Relaxed structures from a DFT study of these cases:
- an O vacancy with added 2 H near the interface of amorphous HfO2 on amorphous InGaZnO4
- an O vacancy near the interface of amorphous HfO2 on amorphous InGaZnO4

They can include metastable forms and reference structures, such as a clean host or a free molecule. Learned potentials proposed many of the starting structures, and made any amorphous part.

A periodic cell (Ga20H2Hf40In20O159Zn20, charge +2), relaxed in HSE06:
261
Lattice="11 0 0 0 11 0 0 0 26.3517" pbc="T T T"
O 7.854 1.1 0.051
O 6.019 8.443 0.115
In 1.685 9.353 0.239
O 4.33 5.739 0.415
O 5.168 0.107 0.462
Ga 0.83 4.341 0.719
O 3.398 8.309 0.651
In 9.538 2.138 0.899
O 10.372 5.625 0.867
Zn 5.212 2.04 0.995
O 0.171 7.989 1.132
O 7.655 9.809 1.512
O 7.164 5.437 1.649
Zn 6.942 7.496 1.577
In 4.834 9.58 1.804
In 1.879 1.057 1.92
In 9.686 9.536 1.886
O 0.733 10.308 1.873
O 0.734 2.841 1.98
O 1.812 5.368 2
Zn 7.254 0.61 2.083
O 3.634 2.181 2.217
Ga 8.979 5.517 2.192
In 3.595 6.627 2.156
O 8.742 7.446 2.317
O 6.573 2.428 2.382
Ga 0.629 6.787 2.478
O 9.223 3.686 2.605
O 9.229 0.912 2.681
Zn 6.162 4.232 2.842
O 5.304 7.749 2.765
O 3.217 10.472 2.809
Zn 2.967 3.817 2.922
O 1.982 7.829 3.13
O 5.856 10.839 3.413
O 4.519 4.939 3.49
O 10.44 5.932 3.63
Ga 1.681 9.629 3.569
Zn 4.256 0.963 3.705
Zn 8.171 2.46 3.817
In 0.097 3.862 3.772
O 10.242 9.277 3.941
O 1.234 0.583 4.108
O 7.594 5.933 4.518
In 9.056 7.575 4.518
In 10.204 0.349 4.593
O 1.99 3.988 4.61
In 5.734 7.066 4.689
Ga 6.828 10.307 4.854
O 7.202 8.558 4.993
O 6.838 3.167 5.088
O 3.658 6.784 5.051
O 10.198 2.628 5.152
O 8.202 0.547 5.262
O 3.771 1.706 5.429
O 2.131 9.437 5.431
In 3.592 4.784 5.625
Ga 7.241 4.752 5.878
In 2.063 0.568 6.085
Zn 5.504 2.061 6.066
Ga 3.018 8.023 6.185
O 6.004 0.022 6.362
O 5.594 5.481 6.367
O 9.903 7.475 6.452
O 0.01 10.716 6.5
Zn 0.364 8.774 6.736
O 4.743 8.437 6.818
Ga 10.646 3.025 6.891
Ga 7.813 0.881 7.088
O 8.356 4.855 7.344
O 0.117 4.732 7.384
O 1.797 7.456 7.413
Ga 9.794 6.04 7.545
Ga 4.918 10.106 7.535
O 1.036 1.911 7.561
O 6.539 2.144 7.742
O 9.26 2.092 7.746
O 3.192 4.418 7.715
Zn 5.627 6.932 7.709
O 3.202 10.762 7.777
O 8.556 10.542 8.111
Zn 1.704 5.693 8.187
In 10.476 0.373 8.442
Zn 2.314 2.747 8.668
O 7.266 7.228 8.679
In 7.824 3.423 8.864
O 0.653 9.546 8.858
O 5.857 10.336 9.077
Ga 4.359 4.517 9.338
O 4.614 6.384 9.292
O 10.44 6.625 9.282
In 7.68 9.127 9.272
Ga 2.423 10.023 9.293
Zn 5.656 1.338 9.441
O 4.073 2.655 9.492
Ga 0.008 8.276 10.036
O 3.708 8.9 10
O 9.37 3.956 10.12
O 6.214 4.422 10.059
O 2.406 5.567 10.162
O 7.352 1.94 10.337
O 2.063 0.331 10.479
O 10.099 0.845 10.48
In 6.423 6.573 10.536
O 1.535 2.956 10.599
Ga 3.269 7.185 10.604
O 9.381 8.906 10.597
Ga 9.796 5.626 10.711
O 6.593 8.725 11.095
Ga 5.036 9.822 11.064
O 5.046 0.664 11.22
O 1.461 7.992 11.168
In 10.582 2.769 11.273
In 3.323 1.768 11.418
O 8.303 6.297 11.502
In 8.249 0.577 11.563
Ga 1.915 4.487 11.624
Zn 0.632 0.08 11.688
Zn 6.617 3.16 11.756
O 3.713 3.911 11.945
O 0.036 4.959 11.902
O 4.653 6.714 11.918
In 8.793 8.341 12.577
O 4.434 9.422 12.779
Ga 4.577 5.171 12.914
O 0.038 9.749 12.863
O 10.784 1.565 12.961
O 7.395 1.847 13.008
Ga 1.046 8.212 13.039
O 8.302 10.296 13.116
O 2.611 1.004 13.249
O 6.301 4.489 13.2
O 10.476 7.182 13.274
Zn 7.962 5.592 13.352
O 1.468 3.847 13.473
O 2.064 6.534 13.467
Zn 5.676 8.18 13.465
O 7.363 7.396 13.772
H 9.232 4.69 13.946
Hf 0.375 5.513 14.077
Zn 3.391 10.326 14.055
Zn 10.008 10.906 14.052
Hf 1.325 2.059 14.349
O 4.352 5.437 14.727
O 1.943 8.736 14.678
Hf 7.163 1.302 14.877
O 5.276 2.338 15.169
Hf 3.078 7.036 15.274
O 4.778 8.143 15.279
H 7.36 6.628 15.423
O 0.639 0.292 15.482
O 8.906 0.619 15.538
O 7.671 3.166 15.545
Hf 5.863 4.231 15.47
O 10.74 2.935 15.572
O 10.269 5.99 15.782
O 5.921 10.931 15.76
O 2.645 2.51 15.861
O 1.717 5.516 15.885
O 7.281 5.781 15.925
O 3.284 10.643 15.973
Hf 9.182 4.383 16.233
Hf 4.319 1.256 16.588
Hf 1.395 9.685 16.599
Hf 10.331 1.282 16.823
O 7.568 8.434 16.754
Hf 5.772 9.129 16.755
O 2.42 7.813 17.096
O 10.809 8.283 17.074
Hf 1.819 3.497 17.427
O 5.43 4.365 17.373
Hf 0.602 6.445 17.429
O 10.879 4.308 17.596
O 5.123 7.467 17.914
O 10.363 10.595 17.894
O 5.72 1.521 18.03
O 8.316 4.683 17.962
Hf 9.023 8.858 18.097
O 0.927 1.889 18.218
Hf 6.649 6.117 18.216
O 9.218 2.073 18.278
O 3.363 2.4 18.309
O 2.231 10.288 18.27
O 5.015 9.976 18.513
O 2.099 5.249 18.557
O 7.89 10.464 18.678
Hf 3.503 8.526 19.026
O 8.074 7.26 19.087
Hf 5.154 3.249 19.18
Hf 9.781 3.873 19.31
O 10.55 6.12 19.255
O 1.598 7.818 19.647
Hf 9.504 0.49 19.688
Hf 2.465 0.827 19.675
Hf 6.218 0.283 19.78
O 5.776 5.293 19.751
O 9.904 8.878 19.998
O 6.764 2.524 20.17
O 4.453 1.291 20.354
Hf 1.332 5.821 20.379
O 0.427 0.22 20.526
O 8.569 4.861 20.517
O 0.429 4.033 20.639
O 2.916 9.969 20.577
O 9.636 2.287 20.731
O 4.189 7.62 20.653
O 4.095 3.849 20.809
Hf 9.201 6.798 20.851
O 8.014 0.264 21.015
Hf 0.708 9.154 21.025
O 2.182 2.01 21.337
O 5.915 9.942 21.426
Hf 4.605 5.737 21.637
Hf 7.479 3.592 21.734
O 0.109 7.049 21.711
O 7.836 7.859 21.841
Hf 0.312 2.28 21.884
O 2.484 5.962 21.991
Hf 4.06 2.354 22.318
O 6.453 5.233 22.303
Hf 4.115 9.248 22.261
Hf 7.826 9.803 22.414
O 10.02 9.587 22.547
O 2.014 8.722 22.566
O 3.978 0.248 22.831
O 8.905 5.669 22.84
O 6.102 2.464 22.865
O 5.022 7.42 23.077
O 8.674 2.916 23.216
O 4.085 4.313 23.215
O 0.541 0.853 23.43
O 0.365 3.436 23.508
Hf 1.485 7.002 23.458
Hf 7.22 6.744 23.554
O 8.47 0.127 24.025
O 7.199 8.784 24.114
O 3.197 2.129 24.276
Hf 9.639 4.458 24.325
Hf 10.355 10.431 24.369
O 3.918 9.298 24.484
O 6.082 0.336 24.559
Hf 7.274 2.02 24.556
O 0.051 6.053 24.574
O 2.909 6.388 24.694
Hf 4.087 0.268 24.865
O 5.851 5.893 24.876
O 0.589 8.653 24.885
Hf 1.154 2.081 24.994
Hf 3.944 4.383 25.181
O 8.467 6.378 25.244
Hf 4.544 7.461 25.304
O 8.168 3.649 25.536
O 5.499 3.099 25.73
Hf 7.25 10.06 25.789
O 10.771 0.801 25.908
O 10.682 3.345 25.921
Hf 10.127 7.296 25.859
O 9.273 9.258 25.874
O 2.203 3.712 25.991
O 2.35 0.409 26.119
Zn 6.8 4.844 26.208

A periodic cell (Ga20H2Hf40In20O159Zn20, charge +3, net moment 1 μB), relaxed in HSE06:
261
Lattice="11 0 0 0 11 0 0 0 26.3517" pbc="T T T"
O 7.934 1.013 0.029
O 6.132 8.386 0.081
In 1.773 9.311 0.276
O 4.453 5.696 0.442
O 5.226 0.063 0.463
Ga 0.93 4.337 0.737
O 3.5 8.273 0.666
O 10.414 5.577 0.85
In 9.514 2.181 0.907
Zn 5.285 1.998 1.023
O 0.263 7.961 1.135
O 7.707 9.776 1.51
Zn 7.047 7.514 1.6
O 7.242 5.436 1.714
In 4.883 9.578 1.837
In 9.756 9.565 1.879
O 0.797 10.299 1.862
In 1.929 1.05 1.951
O 0.897 2.894 2.041
O 1.903 5.419 1.959
Zn 7.327 0.57 2.112
O 3.713 2.154 2.209
Ga 9.063 5.514 2.228
In 3.699 6.607 2.191
O 8.855 7.463 2.299
O 6.696 2.414 2.356
Ga 0.726 6.797 2.506
O 9.306 0.862 2.646
O 9.299 3.665 2.633
O 5.411 7.76 2.752
O 3.252 10.464 2.824
Zn 2.983 3.779 2.9
Zn 6.244 4.203 2.913
O 2.053 7.855 3.153
O 5.903 10.84 3.426
O 4.555 4.914 3.461
O 10.517 5.937 3.626
Ga 1.687 9.643 3.589
Zn 4.296 0.942 3.716
In 0.16 3.868 3.808
Zn 8.222 2.476 3.879
O 10.359 9.299 3.935
O 1.246 0.626 4.095
O 7.718 6 4.513
In 9.159 7.617 4.516
In 10.217 0.375 4.595
O 2.05 4.071 4.594
In 5.87 7.183 4.698
Ga 6.862 10.386 4.904
O 6.817 3.297 5.047
O 3.783 6.911 4.973
O 7.318 8.656 5.009
O 10.21 2.649 5.162
O 8.199 0.682 5.254
O 3.793 1.719 5.393
O 2.168 9.521 5.445
In 3.709 4.894 5.51
Ga 7.307 4.848 5.885
In 2.066 0.654 6.067
Zn 5.468 2.199 6.069
Ga 3.082 8.094 6.139
O 5.699 5.666 6.319
O 6.018 0.119 6.394
O 9.937 7.536 6.467
O 10.983 10.72 6.485
Zn 0.428 8.806 6.71
O 4.757 8.584 6.834
Ga 10.64 3.071 6.906
Ga 7.742 1.02 7.105
O 0.098 4.792 7.338
O 1.83 7.472 7.309
O 8.363 4.938 7.385
O 1.029 1.937 7.51
O 3.361 4.496 7.532
Ga 9.801 6.117 7.576
Ga 4.883 10.246 7.566
O 9.201 2.195 7.74
Zn 5.656 7.061 7.699
O 6.45 2.287 7.759
O 3.187 10.946 7.825
Zn 1.774 5.64 7.914
O 8.441 10.641 8.111
In 10.403 0.401 8.377
O 7.222 7.313 8.76
In 7.809 3.54 8.921
O 0.685 9.653 8.911
Zn 2.177 2.341 8.976
Ga 4.281 4.675 9.169
O 4.546 6.577 9.227
O 5.752 10.494 9.163
O 10.311 6.703 9.325
In 7.581 9.223 9.285
Ga 2.392 10.251 9.37
Zn 5.504 1.506 9.481
O 3.882 2.901 9.763
O 2.392 5.591 9.909
O 6.091 4.537 9.965
Ga 10.942 8.368 10.019
H 10.869 3.228 10.07
O 3.596 9.08 10.104
O 0.84 3.22 10.198
O 10.13 0.947 10.33
O 7.202 2.062 10.322
O 2.159 0.78 10.384
O 9.258 4 10.356
Ga 3.19 7.258 10.488
In 6.276 6.617 10.604
O 9.322 9.051 10.577
Ga 9.551 5.747 10.746
Ga 1.413 4.676 11.134
O 1.4 7.919 11.091
O 6.484 8.808 11.134
Ga 4.98 9.972 11.096
O 5.014 0.833 11.36
In 8.405 0.789 11.354
Zn 0.598 0.696 11.576
O 8.133 6.473 11.593
Zn 6.387 3.193 11.723
In 3.419 2.047 11.755
O 4.405 6.583 11.84
O 10.954 5.388 11.982
O 2.563 3.959 12.385
In 8.492 8.428 12.417
O 0.396 10.084 12.603
In 9.349 3.416 12.687
O 4.28 9.597 12.808
Ga 3.895 5.175 12.926
Ga 1.096 8.433 12.89
O 8.172 10.537 12.937
O 7.611 2.1 12.984
O 10.556 1.684 13.07
O 5.221 3.851 13.058
O 2.356 1.229 13.333
O 2.094 6.623 13.417
O 10.415 7.668 13.391
Zn 5.504 8.553 13.706
O 7.223 7.948 13.921
Zn 3.109 10.546 13.94
Zn 10.1 10.684 13.852
Hf 0.252 5.949 14.037
O 10.75 3.997 14.349
Hf 7.307 0.851 14.617
Hf 1.013 2.183 14.555
O 1.961 8.852 14.608
O 4.192 5.499 14.771
O 7.447 4.726 15.149
Zn 7.757 6.653 15.1
O 5.551 2.059 15.283
Hf 5.597 4.06 15.264
Hf 3.034 7.154 15.253
O 8.784 10.703 15.377
O 0.429 0.235 15.482
O 9.662 6.108 15.488
O 4.766 8.153 15.479
O 8.391 2.212 15.705
O 2.43 2.991 15.701
O 6.016 10.633 15.721
O 1.36 6.053 15.81
O 3.118 10.873 15.902
H 9.917 6.864 16.096
Hf 9.293 4.05 16.168
O 10.949 2.49 16.316
Hf 1.539 9.829 16.518
Hf 4.672 0.903 16.744
Hf 9.751 0.916 16.654
O 7.548 7.569 16.875
Hf 6 8.939 16.967
O 10.553 7.946 17.111
O 2.469 7.954 17.129
O 5.546 4.32 17.286
Hf 1.697 3.284 17.538
O 10.944 4.532 17.48
O 8.373 4.635 17.808
Hf 0.859 6.547 17.755
O 10.065 10.47 18.021
O 6.026 1.459 18.094
O 3.472 2.148 18.132
O 5.186 7.465 18.128
O 4.757 10.127 18.197
Hf 6.725 5.965 18.27
Hf 8.976 8.577 18.302
O 7.357 9.839 18.346
O 2.031 10.329 18.318
O 9.307 2.025 18.351
O 2.183 5.05 18.603
O 0.95 2.01 18.894
Hf 3.532 8.504 19.056
Hf 5.221 3.158 19.181
Hf 9.934 3.849 19.299
O 8.084 7.048 19.318
O 10.661 5.968 19.417
O 1.667 7.613 19.553
Hf 6.349 0.227 19.75
Hf 9.883 0.611 19.733
Hf 2.561 0.795 19.727
O 5.808 5.158 19.781
O 10.025 8.602 20.03
O 6.823 2.431 20.246
O 4.565 1.23 20.316
O 8.623 4.714 20.452
Hf 1.497 5.667 20.516
O 3.05 9.879 20.552
O 8.24 10.978 20.646
O 0.58 0.085 20.683
O 4.236 7.554 20.683
O 4.122 3.763 20.797
O 0.485 4.01 20.789
O 9.715 2.286 20.88
Hf 9.326 6.602 20.977
Hf 0.732 9.041 21.131
O 2.31 1.927 21.438
O 6.054 9.913 21.408
Hf 4.719 5.653 21.661
Hf 7.623 3.501 21.782
O 0.273 6.939 21.796
O 7.998 7.783 21.895
Hf 0.454 2.266 21.983
O 2.628 5.891 22.096
O 6.579 5.163 22.297
Hf 4.223 9.165 22.27
Hf 4.179 2.284 22.351
Hf 7.951 9.727 22.372
O 10.18 9.507 22.533
O 2.136 8.65 22.569
O 4.096 0.168 22.827
O 9.014 5.536 22.829
O 6.215 2.39 22.877
O 5.156 7.347 23.079
O 4.226 4.235 23.231
O 8.728 2.891 23.366
O 0.646 0.809 23.484
Hf 1.594 6.96 23.544
O 0.471 3.402 23.59
Hf 7.304 6.685 23.569
O 8.572 0.053 23.933
O 7.301 8.746 24.074
O 3.312 2.059 24.297
Hf 9.727 4.41 24.441
Hf 10.432 10.407 24.402
O 4.008 9.214 24.479
O 6.165 0.291 24.572
Hf 7.291 2.016 24.645
O 0.146 6.007 24.62
O 3.025 6.303 24.738
Hf 4.167 0.192 24.872
O 5.952 5.819 24.892
O 0.685 8.603 24.901
Hf 1.258 2.011 25.065
Hf 4.043 4.341 25.204
O 8.568 6.3 25.217
Hf 4.654 7.402 25.345
O 5.616 3.044 25.736
O 8.288 3.585 25.719
Hf 7.324 10.005 25.777
O 10.825 0.752 25.927
Hf 10.208 7.264 25.891
O 9.346 9.216 25.872
O 10.799 3.285 25.977
O 2.31 3.666 26.016
O 2.424 0.359 26.12
Zn 6.885 4.828 26.285
